Relaxed surfaces of Sn5ZrCdO13 (C2/m)

Miller indices refer to the conventional cell with roughly a = 46.4 Å, b = 3.2 Å, c = 6.8 Å, beta = 93.9°. A slab's termination, or an adsorbate's site, needn't be the most stable one. Unless it was free, the lattice is the bulk crystal's, which may come from another functional.

A (001) slab (4 Cd, 52 O, 20 Sn and 4 Zr atoms), relaxed in r2SCAN:
80
Lattice="3.2196 0 0 1.6098 23.0656 0 0 0 28.7517" pbc="T T F"
O 1.61 5.366 7.45
O 3.22 21.771 8.143
O 3.22 7.685 8.386
O 3.22 10.27 8.361
Sn 3.22 5.56 8.591
Zr 1.61 8.957 8.667
O 3.22 14.95 8.665
O 3.22 3.464 8.982
O 3.22 0.968 9.162
Sn 1.61 2.241 9.348
Sn 1.61 21.91 9.294
Cd 3.22 12.14 9.427
O 1.61 19.81 9.634
O 1.61 17.312 9.732
Sn 1.61 15.184 9.841
O 1.61 5.749 10.044
Sn 3.22 18.583 9.999
O 1.61 13.206 10.326
O 1.61 9.04 10.617
O 3.22 22.078 10.734
O 1.61 2.402 11.331
O 3.22 15.469 11.291
O 3.22 11.173 11.657
Sn 3.22 9.216 12.026
O 3.22 18.789 11.978
Sn 1.61 5.863 12.069
O 3.22 7.18 12.073
O 3.22 4.566 12.277
Cd 1.61 12.39 12.426
O 3.22 0.504 12.741
Sn 3.22 2.55 12.662
Sn 3.22 22.253 12.748
O 1.61 20.955 12.965
O 1.61 9.359 13.274
Zr 3.22 15.548 13.32
Sn 1.61 18.94 13.327
O 1.61 16.904 13.377
O 1.61 14.209 13.545
O 1.61 2.695 13.922
O 1.61 6.038 14.159
O 3.22 19.093 14.592
O 3.22 22.436 14.829
O 3.22 10.922 15.207
Sn 3.22 6.191 15.424
O 3.22 8.227 15.375
Zr 1.61 9.583 15.432
O 3.22 15.772 15.478
O 3.22 4.176 15.787
O 3.22 1.561 16.011
Sn 1.61 2.878 16.004
Sn 1.61 22.581 16.089
Cd 3.22 12.741 16.326
O 1.61 20.565 16.475
Sn 1.61 15.915 16.726
O 1.61 17.951 16.679
Sn 3.22 19.268 16.683
O 1.61 6.342 16.774
O 1.61 13.958 17.095
O 3.22 22.729 17.42
O 1.61 9.662 17.461
O 1.61 3.053 18.018
O 3.22 16.091 18.135
O 3.22 11.925 18.426
O 3.22 19.382 18.708
Sn 1.61 6.548 18.753
Sn 3.22 9.947 18.911
O 3.22 7.819 19.019
O 3.22 5.321 19.118
Cd 1.61 12.991 19.325
Sn 3.22 22.89 19.404
Sn 3.22 3.221 19.458
O 3.22 1.098 19.59
O 1.61 21.667 19.77
O 1.61 10.181 20.087
Zr 3.22 16.174 20.085
Sn 1.61 19.571 20.16
O 1.61 14.861 20.391
O 1.61 17.446 20.366
O 1.61 3.36 20.609
O 3.22 19.765 21.301

A (100) slab (2 Cd, 26 O, 10 Sn and 2 Zr atoms), relaxed in r2SCAN with the first 26 atoms held:
40
Lattice="3.2196 0 0 0 6.7761 0 0 0 37.1826" pbc="T T F"
Sn 1.61 0.395 12.153
O 1.61 2.47 12.156
Sn 0 3.784 12.162
O 1.61 5.097 12.161
O 0 0.397 13.455
O 0 3.781 14.218
Sn 0 0.395 15.511
O 1.61 1.708 15.516
Sn 1.61 3.783 15.52
O 1.61 5.857 15.512
O 0 3.786 16.82
O 0 0.39 17.569
Sn 1.61 0.394 18.867
O 1.61 2.466 18.865
Sn 0 3.781 18.879
O 1.61 5.098 18.877
O 0 0.404 20.173
O 0 3.765 20.936
Sn 0 0.38 22.226
O 1.61 5.848 22.203
O 1.61 1.697 22.26
Zr 1.61 3.779 22.275
O 0 3.799 23.649
O 0 0.342 24.237
Cd 0 2.41 25.28
Cd 1.61 6.201 25.339
O 0 3.782 7.49
O 1.61 1.65 8.634
O 1.61 5.921 8.624
Sn 1.61 3.785 8.655
Sn 0 0.397 8.857
O 0 3.789 10.102
O 0 0.393 10.851
O 1.61 1.545 26.424
O 1.61 4.965 27.044
Sn 1.61 1.565 28.387
O 0 2.815 28.641
Zr 0 4.952 28.586
O 0 0.323 28.684
O 1.61 4.937 29.718
